Relaxed structures from a DFT study of the reaction C2H5* → C2H4 + H* at a full inhibitor layer of iodoethane (bound by EtI → C2H5* + I*; 2.7 per nm²) on bare Cu(111)

They can include metastable forms and reference structures, such as a clean host or a free molecule. Learned potentials proposed many of the starting structures, and made any amorphous part.

A slab (C8Cu108H20I4), relaxed in r2SCAN+rVV10 with the first 54 atoms held:
140
Lattice="13.0813 0 0 -6.5407 11.3288 0 0 0 25" pbc="T T F"
Cu 2.907 0 6
Cu 7.267 0 6
Cu 11.628 0 6
Cu 0.727 1.259 6
Cu 5.087 1.259 6
Cu 9.448 1.259 6
Cu -1.454 2.518 6
Cu 2.907 2.518 6
Cu 7.267 2.518 6
Cu 0.727 3.776 6
Cu 5.087 3.776 6
Cu 9.448 3.776 6
Cu -1.454 5.035 6
Cu 2.907 5.035 6
Cu 7.267 5.035 6
Cu -3.634 6.294 6
Cu 0.727 6.294 6
Cu 5.087 6.294 6
Cu -1.454 7.553 6
Cu 2.907 7.553 6
Cu 7.267 7.553 6
Cu -3.634 8.811 6
Cu 0.727 8.811 6
Cu 5.087 8.811 6
Cu -5.814 10.07 6
Cu -1.453 10.07 6
Cu 2.907 10.07 6
Cu 1.454 0 8.056
Cu 5.814 0 8.056
Cu 10.174 0 8.056
Cu -0.727 1.259 8.056
Cu 3.634 1.259 8.056
Cu 7.994 1.259 8.056
Cu 1.454 2.518 8.056
Cu 5.814 2.518 8.056
Cu 10.174 2.518 8.056
Cu -0.727 3.776 8.056
Cu 3.634 3.776 8.056
Cu 7.994 3.776 8.056
Cu -2.907 5.035 8.056
Cu 1.454 5.035 8.056
Cu 5.814 5.035 8.056
Cu -0.727 6.294 8.056
Cu 3.634 6.294 8.056
Cu 7.994 6.294 8.056
Cu -2.907 7.553 8.056
Cu 1.454 7.553 8.056
Cu 5.814 7.553 8.056
Cu -5.087 8.811 8.056
Cu -0.727 8.811 8.056
Cu 3.634 8.811 8.056
Cu -2.907 10.07 8.056
Cu 1.454 10.07 8.056
Cu 5.814 10.07 8.056
Cu 10.896 1.246 10.076
Cu 2.199 1.26 10.131
Cu 6.537 1.257 10.097
Cu -0.005 2.508 10.054
Cu 4.359 2.491 10.104
Cu 8.723 2.49 10.116
Cu 2.174 3.766 10.077
Cu 6.516 3.764 10.119
Cu 10.882 3.785 10.117
Cu -0.014 5.046 10.116
Cu 4.358 5.032 10.104
Cu 8.714 5.023 10.1
Cu -2.187 6.285 10.075
Cu 2.184 6.27 10.115
Cu 6.544 6.273 10.099
Cu -0.005 7.542 10.102
Cu 4.348 7.546 10.099
Cu 8.719 7.544 10.145
Cu -2.188 8.798 10.148
Cu 2.187 8.817 10.119
Cu 6.547 8.801 10.099
Cu -0.002 10.047 10.098
Cu 4.367 10.046 10.105
Cu -4.368 10.065 10.073
Cu -2.193 11.307 10.099
Cu 2.166 11.318 10.106
Cu 6.514 11.303 10.133
Cu 5.061 1.233 12.123
Cu 0.695 1.294 12.078
Cu -1.437 2.534 12.071
Cu 7.25 2.481 12.134
Cu 9.462 3.739 12.147
Cu 0.683 3.76 12.072
Cu 7.26 5.017 12.139
Cu -3.615 6.287 12.141
Cu 0.736 6.251 12.15
Cu 5.078 6.259 12.102
Cu -1.472 7.52 12.148
Cu 2.931 7.54 12.133
Cu 7.291 7.521 12.146
Cu 0.732 8.799 12.138
Cu 5.11 8.811 12.125
Cu -1.451 10.023 12.143
Cu 0.747 11.311 12.103
Cu 11.605 0.013 12.213
Cu 9.491 1.238 12.156
Cu 2.888 2.537 12.209
Cu 5.048 3.734 12.156
Cu 2.886 4.978 12.158
Cu -1.483 5.064 12.201
Cu -3.685 8.878 12.195
Cu -5.813 10.086 12.154
Cu 2.95 10.072 12.157
Cu -3.66 11.326 12.152
C 10.15 0.023 13.917
C 3.598 3.815 13.918
C -2.075 6.098 13.938
C -4.389 10.11 13.909
H 9.436 0.835 14.15
H 4.668 3.832 14.196
H 3.263 4.84 14.162
H -3.144 6.206 14.186
H -1.634 7.077 14.191
H -5.459 10.234 14.159
H 3.051 10.442 14.201
H -3.958 11.097 14.16
I 7.969 3.723 14.395
I 1.49 7.535 14.395
I 5.752 7.459 14.367
I -0.638 11.326 14.362
H 11.902 1.088 14.701
H 1.796 2.84 14.704
H 3.247 1.833 14.788
H -1.929 4.071 14.761
H -0.4 4.953 14.766
H -4.258 8.103 14.773
H -2.723 8.983 14.774
H 5.489 10.656 14.805
C 11.337 0.169 14.88
C 2.876 2.857 14.876
C -1.478 5.056 14.898
C -3.803 9.087 14.89
H 10.976 0.197 15.915
H 3.043 3.171 15.913
H -1.658 5.36 15.937
H -3.989 9.41 15.922

A slab (C6Cu108H16I4), relaxed in r2SCAN+rVV10 with the first 54 atoms held:
134
Lattice="13.0813 0 0 -6.5407 11.3288 0 0 0 25" pbc="T T F"
Cu 2.907 0 6
Cu 7.267 0 6
Cu 11.628 0 6
Cu 0.727 1.259 6
Cu 5.087 1.259 6
Cu 9.448 1.259 6
Cu -1.454 2.518 6
Cu 2.907 2.518 6
Cu 7.267 2.518 6
Cu 0.727 3.776 6
Cu 5.087 3.776 6
Cu 9.448 3.776 6
Cu -1.454 5.035 6
Cu 2.907 5.035 6
Cu 7.267 5.035 6
Cu -3.634 6.294 6
Cu 0.727 6.294 6
Cu 5.087 6.294 6
Cu -1.454 7.553 6
Cu 2.907 7.553 6
Cu 7.267 7.553 6
Cu -3.634 8.811 6
Cu 0.727 8.811 6
Cu 5.087 8.811 6
Cu -5.814 10.07 6
Cu -1.453 10.07 6
Cu 2.907 10.07 6
Cu 1.454 0 8.056
Cu 5.814 0 8.056
Cu 10.174 0 8.056
Cu -0.727 1.259 8.056
Cu 3.634 1.259 8.056
Cu 7.994 1.259 8.056
Cu 1.454 2.518 8.056
Cu 5.814 2.518 8.056
Cu 10.174 2.518 8.056
Cu -0.727 3.776 8.056
Cu 3.634 3.776 8.056
Cu 7.994 3.776 8.056
Cu -2.907 5.035 8.056
Cu 1.454 5.035 8.056
Cu 5.814 5.035 8.056
Cu -0.727 6.294 8.056
Cu 3.634 6.294 8.056
Cu 7.994 6.294 8.056
Cu -2.907 7.553 8.056
Cu 1.454 7.553 8.056
Cu 5.814 7.553 8.056
Cu -5.087 8.811 8.056
Cu -0.727 8.811 8.056
Cu 3.634 8.811 8.056
Cu -2.907 10.07 8.056
Cu 1.454 10.07 8.056
Cu 5.814 10.07 8.056
Cu 2.179 1.228 10.072
Cu 10.893 1.243 10.076
Cu 6.531 1.257 10.102
Cu 0.001 2.502 10.071
Cu 4.348 2.487 10.107
Cu 8.722 2.487 10.121
Cu 2.172 3.757 10.078
Cu 6.539 3.765 10.09
Cu 10.879 3.784 10.113
Cu -0.013 5.041 10.118
Cu 4.359 5.038 10.096
Cu 8.713 5.024 10.104
Cu -2.19 6.285 10.075
Cu 2.17 6.294 10.088
Cu 6.539 6.272 10.111
Cu -0.01 7.543 10.106
Cu 4.346 7.543 10.108
Cu 2.185 8.818 10.125
Cu 6.545 8.798 10.095
Cu -0.008 10.047 10.099
Cu 4.366 10.046 10.107
Cu -4.366 10.069 10.095
Cu -2.2 11.312 10.116
Cu 2.16 11.316 10.109
Cu 8.716 7.548 10.151
Cu -2.193 8.795 10.151
Cu 6.517 11.312 10.157
Cu 0.703 1.288 12.137
Cu -1.431 2.531 12.061
Cu 7.247 2.491 12.137
Cu 0.707 3.779 12.095
Cu 5.048 3.753 12.091
Cu 2.893 4.988 12.092
Cu 7.255 5.014 12.145
Cu 5.053 6.227 12.141
Cu -3.614 6.282 12.139
Cu -1.472 7.518 12.149
Cu 2.924 7.535 12.141
Cu 0.724 8.804 12.143
Cu 5.101 8.803 12.125
Cu -1.468 10.031 12.147
Cu 0.734 11.314 12.107
Cu 2.871 0.016 12.203
Cu 11.607 0.012 12.215
Cu 9.49 1.236 12.162
Cu 5.058 1.273 12.154
Cu 2.871 2.516 12.151
Cu 9.463 3.736 12.151
Cu -1.478 5.057 12.188
Cu 0.744 6.254 12.152
Cu 7.28 7.512 12.153
Cu -3.691 8.877 12.227
Cu 2.944 10.075 12.16
Cu 7.256 10.058 12.158
H 2.098 1.376 13.101
C 10.128 0.032 13.915
C -2.051 6.065 13.928
C -4.338 9.905 13.975
H 9.403 0.83 14.162
H -3.12 6.17 14.175
H -1.609 7.04 14.188
H -5.412 10.063 14.18
H 3.047 10.439 14.198
H -3.88 10.869 14.241
I 7.96 3.726 14.394
I 1.485 7.532 14.392
I 5.726 7.472 14.364
I -0.671 11.31 14.356
H 11.851 1.135 14.707
H -1.908 4.031 14.732
H -0.377 4.911 14.755
H -4.263 7.888 14.838
H 5.509 10.708 14.754
C 11.325 0.189 14.864
C -1.457 5.014 14.881
H -2.731 8.77 14.919
C -3.816 8.872 14.979
H 10.979 0.171 15.905
H -1.645 5.31 15.921
H -4.056 9.196 15.998
